Relaxed structures: Fm-3m PbS(100) on P63/mmc Li3P(10-11)

4 cells of PbS(100) on 2 of Li3P(10-11), with [011] along [1-210]; the film is strained by +0.4% and −0.4% in the plane and +0.2% along its normal. The learned potential PET-MAD placed the film on the substrate, for up to three pairs of terminations. DFT then relaxed up to 6 Å on each side of the interface, with the rest of the substrate held and the rest of the film rigid, and the same atoms of each slab alone.

The interface (84 Li, 28 P, 32 Pb and 32 S atoms), relaxed in r2SCAN+rVV10:
176
Lattice="4.221 0 0 0 16.7477 0 0 0 60.48" pbc="T T F"
Li 0.018 2.062 7.844
Li 2.129 10.436 7.844
Li 2.113 4.608 7.905
Li 0.003 12.982 7.905
Li 0.002 6.975 8.13
Li 2.112 15.349 8.13
P 2.112 8.241 8.745
P 0.001 16.615 8.745
P 0.003 4.347 9.05
P 2.113 12.721 9.05
Li 2.111 0.518 9.729
Li 0.001 8.892 9.729
Li 2.113 6.137 9.893
Li 0.003 14.511 9.893
Li 4.219 2.09 10.384
Li 2.109 10.464 10.384
Li 2.11 3.746 10.648
Li 4.22 12.12 10.648
Li 0 5.373 11.37
Li 2.111 8.255 11.389
Li 2.11 13.747 11.37
Li 0.001 16.629 11.389
P 2.111 1.581 11.938
P 0 9.955 11.938
P 2.11 5.986 12.458
P 0 14.359 12.458
Li 0 2.089 13
Li 0 7.668 13.002
Li 2.111 10.463 13
Li 2.111 16.042 13.002
Li 2.111 3.747 13.55
Li 0 12.121 13.55
Li 0 5.417 14.094
Li 2.111 13.79 14.094
Li 2.111 1.496 14.642
Li 2.111 7.074 14.644
Li 0 9.87 14.642
Li 0 15.448 14.644
P 0 3.153 15.192
P 2.111 11.527 15.192
P 0 7.606 15.74
P 2.111 15.98 15.74
Li 0 0.89 16.291
Li 2.111 3.685 16.289
Li 2.111 9.264 16.291
Li 0 12.059 16.289
Li 0 5.343 16.839
Li 2.111 13.717 16.839
Li 2.111 7.013 17.383
Li 0 15.386 17.383
Li 2.111 0.296 17.933
Li 0 3.091 17.931
Li 0 8.67 17.933
Li 2.111 11.465 17.931
P 2.111 4.749 18.481
P 0 13.123 18.481
P 0 0.828 19.029
P 2.111 9.202 19.029
Li 2.111 2.486 19.579
Li 0 5.281 19.577
Li 0 10.86 19.579
Li 2.111 13.655 19.577
Li 2.111 6.939 20.128
Li 0 15.312 20.128
Li 2.111 0.234 20.672
Li 0 8.608 20.672
Li 0 1.892 21.222
Li 2.111 4.687 21.22
Li 2.111 10.266 21.222
Li 0 13.061 21.22
P 0 6.345 21.77
P 2.111 14.719 21.77
P 2.111 2.424 22.318
P 0 10.798 22.318
Li 0 4.082 22.868
Li 2.111 6.877 22.866
Li 2.111 12.455 22.868
Li 0 15.251 22.866
Li 2.111 0.161 23.416
Li 0 8.534 23.416
Li 0 1.83 23.961
Li 2.111 10.204 23.961
Li 2.111 3.488 24.511
Li 0 6.283 24.509
Li 0 11.862 24.511
Li 2.111 14.657 24.509
P 2.094 7.946 25.05
P 0.016 16.32 25.052
P 0.037 4.018 25.605
P 2.074 12.392 25.604
Li 2.131 0.199 26.123
Li 2.159 5.678 26.116
Li 4.201 8.578 26.12
Li 4.172 14.053 26.116
Li 0.095 1.827 26.883
Li 2.013 10.203 26.888
Li 2.246 3.431 27.13
Li 4.082 11.807 27.133
Li 2.214 7.842 27.644
Li 4.119 16.218 27.654
Li 0.102 5.032 27.845
Li 2.009 13.415 27.84
P 2.276 1.211 28.374
P 4.055 9.583 28.374
P 2.24 5.676 28.787
P 4.093 14.046 28.787
Li 0.165 7.198 29.426
Li 1.936 15.579 29.432
Li 1.897 3.361 29.656
Li 0.239 11.732 29.654
Li 0.269 1.024 29.755
Li 1.84 9.361 29.751
Pb 2.814 5.636 31.549
Pb 3.501 14.007 31.544
S 0.929 3.49 31.827
S 1.049 7.818 31.77
S 1.158 11.869 31.842
S 1.035 16.194 31.77
Pb 2.913 1.469 32.104
Pb 3.399 9.849 32.1
S 3.118 1.466 34.848
Pb 0.995 3.632 34.836
Pb 1.049 7.678 34.81
S 3.19 9.839 34.844
Pb 1.088 12.006 34.84
Pb 1.034 16.051 34.811
S 3.136 5.657 34.874
S 3.171 14.031 34.873
Pb 3.154 1.469 37.804
S 1.043 3.563 37.804
Pb 3.154 5.656 37.804
S 1.043 7.75 37.804
Pb 3.154 9.843 37.804
S 1.043 11.937 37.804
Pb 3.154 14.03 37.804
S 1.043 16.124 37.804
S 3.154 1.469 40.783
Pb 1.043 3.563 40.783
S 3.154 5.656 40.783
Pb 1.043 7.75 40.783
S 3.154 9.843 40.783
Pb 1.043 11.937 40.783
S 3.154 14.03 40.783
Pb 1.043 16.124 40.783
Pb 3.154 1.469 43.762
S 1.043 3.563 43.762
Pb 3.154 5.656 43.762
S 1.043 7.75 43.762
Pb 3.154 9.843 43.762
S 1.043 11.937 43.762
Pb 3.154 14.03 43.762
S 1.043 16.124 43.762
S 3.154 1.469 46.741
Pb 1.043 3.563 46.741
S 3.154 5.656 46.741
Pb 1.043 7.75 46.741
S 3.154 9.843 46.741
Pb 1.043 11.937 46.741
S 3.154 14.03 46.741
Pb 1.043 16.124 46.741
Pb 3.156 1.47 49.85
S 1.049 3.562 49.893
Pb 3.156 5.657 49.85
S 1.049 7.749 49.893
Pb 3.156 9.844 49.85
S 1.049 11.936 49.893
Pb 3.156 14.031 49.85
S 1.049 16.123 49.893
S 3.158 1.47 52.624
S 3.158 5.657 52.624
S 3.158 9.844 52.624
S 3.158 14.031 52.624
Pb 1.046 3.558 52.668
Pb 1.046 7.745 52.668
Pb 1.046 11.932 52.668
Pb 1.046 16.119 52.668

The strained slab of Fm-3m PbS(100) alone (32 Pb and 32 S atoms), relaxed in r2SCAN+rVV10:
64
Lattice="4.221 0 0 0 16.7477 0 0 0 34.56" pbc="T T F"
Pb 3.163 1.493 6.884
S 1.056 3.596 6.928
Pb 3.163 5.68 6.884
S 1.056 7.783 6.928
Pb 3.163 9.867 6.884
S 1.056 11.97 6.928
Pb 3.163 14.054 6.884
S 1.056 16.157 6.928
S 3.167 1.499 9.658
Pb 1.054 3.594 9.7
S 3.167 5.686 9.658
Pb 1.054 7.781 9.7
S 3.167 9.873 9.658
Pb 1.054 11.967 9.7
S 3.167 14.06 9.658
Pb 1.054 16.154 9.7
Pb 3.161 1.5 12.812
S 1.05 3.593 12.812
Pb 3.161 5.687 12.812
S 1.05 7.78 12.812
Pb 3.161 9.873 12.812
S 1.05 11.967 12.812
Pb 3.161 14.06 12.812
S 1.05 16.154 12.812
S 3.161 1.5 15.791
Pb 1.05 3.593 15.791
S 3.161 5.687 15.791
Pb 1.05 7.78 15.791
S 3.161 9.873 15.791
Pb 1.05 11.967 15.791
S 3.161 14.06 15.791
Pb 1.05 16.154 15.791
Pb 3.161 1.5 18.77
S 1.05 3.593 18.77
Pb 3.161 5.687 18.77
S 1.05 7.78 18.77
Pb 3.161 9.873 18.77
S 1.05 11.967 18.77
Pb 3.161 14.06 18.77
S 1.05 16.154 18.77
S 3.161 1.5 21.749
Pb 1.05 3.593 21.749
S 3.161 5.687 21.749
Pb 1.05 7.78 21.749
S 3.161 9.873 21.749
Pb 1.05 11.967 21.749
S 3.161 14.06 21.749
Pb 1.05 16.154 21.749
Pb 3.164 1.5 24.859
S 1.056 3.592 24.902
Pb 3.164 5.687 24.859
S 1.056 7.779 24.902
Pb 3.164 9.874 24.859
S 1.056 11.966 24.902
Pb 3.164 14.061 24.859
S 1.056 16.153 24.902
S 3.165 1.501 27.633
S 3.165 5.687 27.633
S 3.165 9.874 27.633
S 3.165 14.061 27.633
Pb 1.053 3.588 27.676
Pb 1.053 7.775 27.676
Pb 1.053 11.962 27.676
Pb 1.053 16.149 27.676

The interface (84 Li, 28 P, 32 Pb and 32 S atoms), relaxed in r2SCAN+rVV10:
176
Lattice="4.221 0 0 0 16.7477 0 0 0 60.48" pbc="T T F"
Li 2.108 0.769 7.676
Li 4.218 9.143 7.676
Li 2.116 4.086 8.254
Li 0 6.599 8.277
Li 0.006 12.459 8.254
Li 2.111 14.973 8.277
P 2.111 8.239 8.713
P 0.001 16.613 8.713
P 0.004 4.418 9.366
P 2.114 12.792 9.366
Li 2.113 6.069 9.989
Li 0.002 14.443 9.989
Li 2.11 0.161 10.087
Li 0.001 2.054 10.132
Li 4.221 8.535 10.087
Li 2.111 10.428 10.132
Li 2.111 3.746 10.96
Li 0 12.12 10.96
Li 0.002 5.407 11.584
Li 2.11 8.325 11.623
Li 2.113 13.781 11.584
Li 0 16.699 11.623
P 2.111 1.513 12.087
P 0.001 9.887 12.087
P 2.112 6.003 12.638
P 0.001 14.377 12.638
Li 0 2.089 13.167
Li 0 7.668 13.169
Li 2.111 10.463 13.167
Li 2.111 16.042 13.169
Li 2.111 3.747 13.717
Li 0 12.121 13.717
Li 0 5.417 14.261
Li 2.111 13.79 14.261
Li 2.111 1.496 14.809
Li 2.111 7.074 14.811
Li 0 9.87 14.809
Li 0 15.448 14.811
P 0 3.153 15.359
P 2.111 11.527 15.359
P 0 7.606 15.907
P 2.111 15.98 15.907
Li 0 0.89 16.458
Li 2.111 3.685 16.456
Li 2.111 9.264 16.458
Li 0 12.059 16.456
Li 0 5.343 17.006
Li 2.111 13.717 17.006
Li 2.111 7.013 17.55
Li 0 15.386 17.55
Li 2.111 0.296 18.1
Li 0 3.091 18.098
Li 0 8.67 18.1
Li 2.111 11.465 18.098
P 2.111 4.749 18.648
P 0 13.123 18.648
P 0 0.828 19.196
P 2.111 9.202 19.196
Li 2.111 2.486 19.746
Li 0 5.281 19.744
Li 0 10.86 19.746
Li 2.111 13.655 19.744
Li 2.111 6.939 20.295
Li 0 15.312 20.295
Li 2.111 0.234 20.839
Li 0 8.608 20.839
Li 0 1.892 21.389
Li 2.111 4.687 21.387
Li 2.111 10.266 21.389
Li 0 13.061 21.387
P 0 6.345 21.937
P 2.111 14.719 21.937
P 2.111 2.424 22.485
P 0 10.798 22.485
Li 0 4.082 23.035
Li 2.111 6.877 23.033
Li 2.111 12.455 23.035
Li 0 15.251 23.033
Li 2.111 0.161 23.583
Li 0 8.534 23.583
Li 0 1.83 24.128
Li 2.111 10.204 24.128
Li 2.111 3.488 24.678
Li 0 6.283 24.676
Li 0 11.862 24.678
Li 2.111 14.657 24.676
P 2.096 7.947 25.217
P 0.015 16.321 25.217
P 0.037 4.021 25.771
P 2.074 12.394 25.772
Li 2.129 0.211 26.285
Li 2.158 5.68 26.28
Li 4.203 8.584 26.285
Li 4.173 14.054 26.282
Li 0.097 1.836 27.06
Li 2.015 10.208 27.059
Li 2.25 3.438 27.301
Li 4.084 11.81 27.299
Li 2.218 7.845 27.812
Li 4.114 16.219 27.81
Li 0.102 5.048 28.005
Li 2.009 13.417 28.008
P 2.274 1.216 28.541
P 4.058 9.589 28.541
P 2.239 5.68 28.954
P 4.093 14.055 28.954
Li 0.172 7.208 29.596
Li 1.941 15.581 29.595
Li 1.872 3.367 29.823
Li 0.232 11.741 29.824
Li 0.266 0.997 29.918
Li 1.845 9.376 29.919
Pb 2.825 5.646 31.715
Pb 3.511 14.021 31.715
S 1.066 7.833 31.937
S 1.051 16.206 31.937
S 0.944 3.509 32.008
S 1.171 11.881 32.005
Pb 2.926 1.488 32.269
Pb 3.41 9.86 32.269
S 3.133 1.482 35.013
Pb 1.012 3.649 35.006
S 3.152 5.673 35.041
Pb 1.066 7.694 34.978
S 3.205 9.856 35.013
Pb 1.104 12.023 35.006
S 3.186 14.047 35.041
Pb 1.05 16.069 34.978
Pb 3.169 1.486 37.972
S 1.058 3.579 37.972
Pb 3.169 5.673 37.972
S 1.058 7.766 37.972
Pb 3.169 9.86 37.972
S 1.058 11.953 37.972
Pb 3.169 14.047 37.972
S 1.058 16.14 37.972
S 3.169 1.486 40.951
Pb 1.058 3.579 40.951
S 3.169 5.673 40.951
Pb 1.058 7.766 40.951
S 3.169 9.86 40.951
Pb 1.058 11.953 40.951
S 3.169 14.047 40.951
Pb 1.058 16.14 40.951
Pb 3.169 1.486 43.93
S 1.058 3.579 43.93
Pb 3.169 5.673 43.93
S 1.058 7.766 43.93
Pb 3.169 9.86 43.93
S 1.058 11.953 43.93
Pb 3.169 14.047 43.93
S 1.058 16.14 43.93
S 3.169 1.486 46.909
Pb 1.058 3.579 46.909
S 3.169 5.673 46.909
Pb 1.058 7.766 46.909
S 3.169 9.86 46.909
Pb 1.058 11.953 46.909
S 3.169 14.047 46.909
Pb 1.058 16.14 46.909
Pb 3.172 1.486 50.018
Pb 3.172 5.673 50.018
Pb 3.172 9.86 50.018
Pb 3.172 14.047 50.018
S 1.064 3.578 50.061
S 1.064 7.765 50.061
S 1.064 11.952 50.061
S 1.064 16.139 50.061
S 3.173 1.487 52.792
Pb 1.061 3.574 52.836
S 3.173 5.674 52.792
Pb 1.061 7.761 52.836
S 3.173 9.861 52.792
Pb 1.061 11.948 52.836
S 3.173 14.048 52.792
Pb 1.061 16.135 52.836

The interface (84 Li, 28 P, 32 Pb and 32 S atoms), relaxed in r2SCAN+rVV10:
176
Lattice="4.221 0 0 0 16.7477 0 0 0 60.48" pbc="T T F"
Li 2.114 3.726 6.663
Li 0.004 12.1 6.663
P 0.004 4.388 7.757
P 2.115 12.762 7.757
Li 2.113 5.852 8.148
Li 0.003 14.226 8.148
Li 0.001 2.204 8.868
Li 2.111 10.577 8.868
Li 2.113 3.763 9.393
Li 0.002 12.137 9.393
Li 0.002 5.482 9.896
Li 2.113 13.855 9.896
Li 2.111 8.318 10.185
Li 0 16.692 10.185
P 2.112 1.46 10.399
P 0.001 9.834 10.399
P 2.112 5.999 11.005
P 0.001 14.373 11.005
Li 4.22 2.135 11.529
Li 2.11 10.509 11.529
Li 0.001 7.628 11.581
Li 2.111 16.002 11.581
Li 2.111 3.743 12.116
Li 0 12.117 12.116
Li 0 5.41 12.636
Li 2.11 13.784 12.636
Li 2.111 1.496 13.179
Li 2.111 7.074 13.181
Li 0 9.87 13.179
Li 0 15.448 13.181
P 0 3.153 13.729
P 2.111 11.527 13.729
P 0 7.606 14.277
P 2.111 15.98 14.277
Li 0 0.89 14.827
Li 2.111 3.685 14.825
Li 2.111 9.264 14.827
Li 0 12.059 14.825
Li 0 5.343 15.375
Li 2.111 13.717 15.375
Li 2.111 7.013 15.919
Li 0 15.386 15.919
Li 2.111 0.296 16.469
Li 0 3.091 16.467
Li 0 8.67 16.469
Li 2.111 11.465 16.467
P 2.111 4.749 17.018
P 0 13.123 17.018
P 0 0.828 17.566
P 2.111 9.202 17.566
Li 2.111 2.486 18.116
Li 0 5.281 18.114
Li 0 10.86 18.116
Li 2.111 13.655 18.114
Li 2.111 6.939 18.664
Li 0 15.312 18.664
Li 2.111 0.234 19.208
Li 0 8.608 19.208
Li 0 1.892 19.758
Li 2.111 4.687 19.756
Li 2.111 10.266 19.758
Li 0 13.061 19.756
P 0 6.345 20.306
P 2.111 14.719 20.306
P 2.111 2.424 20.854
P 0 10.798 20.854
Li 0 4.082 21.405
Li 2.111 6.877 21.403
Li 2.111 12.455 21.405
Li 0 15.251 21.403
Li 2.111 0.161 21.953
Li 0 8.534 21.953
Li 0 1.83 22.497
Li 2.111 10.204 22.497
Li 2.111 3.488 23.047
Li 0 6.283 23.045
Li 0 11.862 23.047
Li 2.111 14.657 23.045
P 2.111 7.941 23.595
P 0 16.314 23.595
P 0 4.02 24.143
P 2.111 12.393 24.143
Li 2.111 0.099 24.691
Li 2.111 5.677 24.693
Li 0 8.473 24.691
Li 0 14.051 24.693
Li 0.042 1.772 25.315
Li 2.068 10.146 25.315
Li 2.169 3.414 25.782
Li 4.162 11.788 25.782
Li 0.067 5.125 26.299
Li 2.127 7.873 26.281
Li 2.043 13.499 26.299
Li 4.204 16.247 26.281
P 2.24 1.146 26.858
P 4.091 9.519 26.858
P 2.228 5.653 27.523
P 4.103 14.027 27.523
Li 4.205 7.299 27.864
Li 2.126 15.673 27.864
Li 0.2 1.425 28.192
Li 1.909 9.799 28.192
Li 2.328 3.144 28.46
Li 4.003 11.519 28.46
Li 0.272 4.919 28.827
Li 1.838 13.293 28.827
P 0.447 2.933 30.151
P 1.662 11.306 30.151
Li 2.644 1.55 30.756
Li 2.603 4.343 30.837
Li 3.686 9.923 30.756
Li 3.728 12.716 30.837
S 3.069 0.79 33.027
Pb 0.723 2.914 32.957
S 3.261 9.164 33.027
Pb 1.386 11.287 32.957
S 3.087 5.077 33.063
Pb 1.063 7.113 33.119
S 3.242 13.451 33.064
Pb 1.045 15.487 33.118
S 1.056 7.125 35.881
S 1.052 15.499 35.881
Pb 3.115 0.889 35.982
Pb 3.119 4.976 35.99
Pb 3.214 9.262 35.982
Pb 3.21 13.349 35.99
S 1.033 2.935 36.1
S 1.075 11.308 36.1
S 3.165 0.84 38.984
Pb 1.054 2.934 38.984
S 3.165 5.027 38.984
Pb 1.054 7.121 38.984
S 3.165 9.214 38.984
Pb 1.054 11.308 38.984
S 3.165 13.401 38.984
Pb 1.054 15.495 38.984
Pb 3.165 0.84 41.963
S 1.054 2.934 41.963
Pb 3.165 5.027 41.963
S 1.054 7.121 41.963
Pb 3.165 9.214 41.963
S 1.054 11.308 41.963
Pb 3.165 13.401 41.963
S 1.054 15.495 41.963
S 3.165 0.84 44.942
Pb 1.054 2.934 44.942
S 3.165 5.027 44.942
Pb 1.054 7.121 44.942
S 3.165 9.214 44.942
Pb 1.054 11.308 44.942
S 3.165 13.401 44.942
Pb 1.054 15.495 44.942
Pb 3.165 0.84 47.921
S 1.054 2.934 47.921
Pb 3.165 5.027 47.921
S 1.054 7.121 47.921
Pb 3.165 9.214 47.921
S 1.054 11.308 47.921
Pb 3.165 13.401 47.921
S 1.054 15.495 47.921
Pb 1.057 2.934 51.031
Pb 1.057 7.121 51.031
Pb 1.057 11.308 51.031
Pb 1.057 15.495 51.031
S 3.171 0.839 51.074
S 3.171 5.026 51.074
S 3.171 9.213 51.074
S 3.171 13.4 51.074
Pb 3.168 0.835 53.848
S 1.059 2.935 53.805
Pb 3.168 5.022 53.848
S 1.059 7.122 53.805
Pb 3.168 9.209 53.848
S 1.059 11.309 53.805
Pb 3.168 13.396 53.848
S 1.059 15.495 53.805
